Relaxed structures: Fm-3m Co2MnSn(100) on Fm-3m Cu(100)

2 cells of Co2MnSn(100) on 5 of Cu(100), with [010] along [01-3]; the film is strained by −4.9% and −4.9% in the plane and +5.4% along its normal. The learned potential PET-MAD placed the film on the substrate, for up to three pairs of terminations. DFT then relaxed up to 6 Å on each side of the interface, with the rest of the substrate held and the rest of the film rigid, and the same atoms of each slab alone.

The interface (16 Co, 35 Cu, 8 Mn and 8 Sn atoms), relaxed in r2SCAN+rVV10:
67
Lattice="2.5239 5.0479 0 -5.0479 2.5239 0 0 0 38.4" pbc="T T F"
Cu -2.524 2.523 7.474
Cu 0 2.523 7.474
Cu -2.524 5.047 7.474
Cu 0 5.047 7.474
Cu -2.524 7.57 7.474
Cu -1.263 1.261 9.192
Cu -3.787 3.784 9.192
Cu -1.263 3.784 9.192
Cu 1.261 3.784 9.192
Cu -1.263 6.308 9.192
Cu 0.001 0.001 10.969
Cu -2.523 2.525 10.969
Cu 0.001 2.525 10.969
Cu -2.523 5.049 10.969
Cu 0.001 5.049 10.969
Cu -1.262 1.262 12.723
Cu -3.786 3.786 12.723
Cu -1.262 3.786 12.723
Cu 1.262 3.786 12.723
Cu -1.262 6.31 12.723
Cu -2.52 2.514 14.501
Cu 0.008 2.524 14.499
Cu -2.532 5.044 14.498
Cu 0 5.053 14.496
Cu -2.522 7.567 14.466
Cu -1.258 3.79 16.239
Cu -1.219 1.236 16.26
Cu -3.801 3.74 16.26
Cu 1.276 3.819 16.265
Cu -1.295 6.312 16.265
Cu -2.4 2.449 17.977
Cu 0.06 2.624 17.988
Cu -2.609 4.923 17.999
Cu -0.105 5.118 18.017
Cu -2.506 7.539 18.152
Co -0.792 1.627 19.918
Co -3.36 3.264 19.926
Co 0.868 4.171 19.917
Co -1.706 5.837 19.935
Mn -1.238 3.722 21.689
Sn -3.765 4.983 21.742
Sn 0.02 6.247 21.739
Mn -2.509 7.51 21.826
Co -0.623 1.838 23.306
Co -3.125 3.104 23.306
Co 0.642 4.337 23.306
Co -1.859 5.604 23.305
Sn -1.242 3.72 24.903
Mn -3.765 4.982 24.897
Mn 0.021 6.243 24.895
Sn -2.503 7.506 24.888
Co -0.61 1.826 26.46
Co -3.134 3.088 26.46
Co 0.652 4.35 26.46
Co -1.872 5.612 26.46
Mn -1.241 3.719 28.024
Sn -3.765 4.981 28.024
Sn 0.021 6.243 28.024
Mn -2.503 7.505 28.024
Co -0.61 1.826 29.588
Co -3.134 3.088 29.588
Co 0.652 4.35 29.588
Co -1.872 5.612 29.588
Sn -1.241 3.719 31.153
Mn -3.765 4.981 31.153
Mn 0.021 6.243 31.153
Sn -2.503 7.505 31.153

The strained slab of Fm-3m Co2MnSn(100) alone (16 Co, 8 Mn and 8 Sn atoms), relaxed in r2SCAN+rVV10:
32
Lattice="2.5239 5.0479 0 -5.0479 2.5239 0 0 0 24" pbc="T T F"
Co -0.6 1.792 6.34
Co -3.123 3.054 6.34
Co 0.663 4.316 6.34
Co -1.862 5.578 6.34
Sn -3.755 4.947 8.037
Sn 0.031 6.209 8.037
Mn -1.231 3.685 8.08
Mn -2.493 7.471 8.08
Co -0.6 1.792 9.623
Co -3.124 3.054 9.623
Co 0.662 4.316 9.623
Co -1.862 5.578 9.623
Sn -1.231 3.685 11.207
Mn -3.755 4.947 11.209
Mn 0.031 6.209 11.209
Sn -2.493 7.471 11.207
Co -0.6 1.792 12.782
Co -3.124 3.054 12.782
Co 0.662 4.316 12.782
Co -1.862 5.578 12.782
Mn -1.231 3.685 14.346
Sn -3.755 4.947 14.346
Sn 0.031 6.209 14.346
Mn -2.493 7.471 14.346
Co -0.6 1.792 15.91
Co -3.124 3.054 15.91
Co 0.662 4.316 15.91
Co -1.862 5.578 15.91
Sn -1.231 3.685 17.474
Mn -3.755 4.947 17.474
Mn 0.031 6.209 17.474
Sn -2.493 7.471 17.474

The interface (16 Co, 35 Cu, 8 Mn and 8 Sn atoms), relaxed in r2SCAN+rVV10:
67
Lattice="2.5239 5.0479 0 -5.0479 2.5239 0 0 0 38.4" pbc="T T F"
Cu -2.524 2.523 7.362
Cu 0 2.523 7.362
Cu -2.524 5.047 7.362
Cu 0 5.047 7.362
Cu -2.524 7.57 7.362
Cu -1.263 1.261 9.08
Cu -3.787 3.784 9.08
Cu -1.263 3.784 9.08
Cu 1.261 3.784 9.08
Cu -1.263 6.308 9.08
Cu 0.001 0.001 10.858
Cu -2.523 2.525 10.858
Cu 0.001 2.525 10.858
Cu -2.523 5.049 10.858
Cu 0.001 5.049 10.858
Cu -1.262 1.262 12.612
Cu -3.786 3.786 12.612
Cu -1.262 3.786 12.612
Cu 1.262 3.786 12.612
Cu -1.262 6.31 12.612
Cu -0.001 0.001 14.396
Cu -2.528 2.534 14.388
Cu -0.009 2.521 14.389
Cu 0.002 5.037 14.391
Cu -2.513 5.05 14.389
Cu -1.287 1.274 16.154
Cu -3.775 3.809 16.157
Cu -1.265 3.782 16.203
Cu 1.255 3.761 16.153
Cu -1.239 6.304 16.156
Cu -0.005 0.004 17.808
Cu -0.046 2.486 17.966
Cu -2.568 2.572 17.984
Cu 0.038 4.994 17.954
Cu -2.468 5.092 17.971
Mn -1.23 3.74 20.212
Sn -3.763 4.984 20.222
Sn 0.039 6.258 20.223
Mn -2.492 7.504 20.34
Co -0.598 1.843 21.837
Co -3.115 3.095 21.836
Co 0.653 4.361 21.836
Co -1.864 5.612 21.835
Sn -1.231 3.728 23.432
Mn -3.755 4.99 23.424
Mn 0.031 6.252 23.424
Sn -2.493 7.513 23.429
Co -0.599 1.835 24.998
Co -3.124 3.096 24.998
Co 0.662 4.359 24.998
Co -1.862 5.621 24.998
Mn -1.231 3.728 26.568
Sn -3.755 4.99 26.568
Sn 0.031 6.252 26.568
Mn -2.493 7.514 26.568
Co -0.6 1.835 28.133
Co -3.124 3.097 28.133
Co 0.662 4.359 28.133
Co -1.862 5.621 28.133
Sn -1.231 3.728 29.697
Mn -3.755 4.99 29.697
Mn 0.031 6.252 29.697
Sn -2.493 7.514 29.697
Co -0.6 1.835 31.261
Co -3.124 3.097 31.261
Co 0.662 4.359 31.261
Co -1.862 5.621 31.261

The strained slab of Fm-3m Co2MnSn(100) alone (16 Co, 8 Mn and 8 Sn atoms), relaxed in r2SCAN+rVV10:
32
Lattice="2.5239 5.0479 0 -5.0479 2.5239 0 0 0 24" pbc="T T F"
Sn -3.757 4.993 6.361
Sn 0.029 6.254 6.361
Mn -1.233 3.731 6.59
Mn -2.495 7.517 6.59
Co -0.603 1.837 8.056
Co -3.125 3.1 8.056
Co 0.661 4.362 8.056
Co -1.865 5.623 8.056
Mn -3.757 4.992 9.637
Mn 0.029 6.254 9.637
Sn -1.232 3.731 9.656
Sn -2.494 7.517 9.656
Co -0.602 1.838 11.215
Co -3.125 3.099 11.215
Co 0.661 4.361 11.215
Co -1.864 5.623 11.215
Mn -1.233 3.73 12.782
Sn -3.757 4.992 12.782
Sn 0.029 6.254 12.782
Mn -2.495 7.516 12.782
Co -0.602 1.837 14.346
Co -3.126 3.099 14.346
Co 0.66 4.361 14.346
Co -1.864 5.623 14.346
Sn -1.233 3.73 15.91
Mn -3.757 4.992 15.91
Mn 0.029 6.254 15.91
Sn -2.495 7.516 15.91
Co -0.602 1.837 17.474
Co -3.126 3.099 17.474
Co 0.66 4.361 17.474
Co -1.864 5.623 17.474
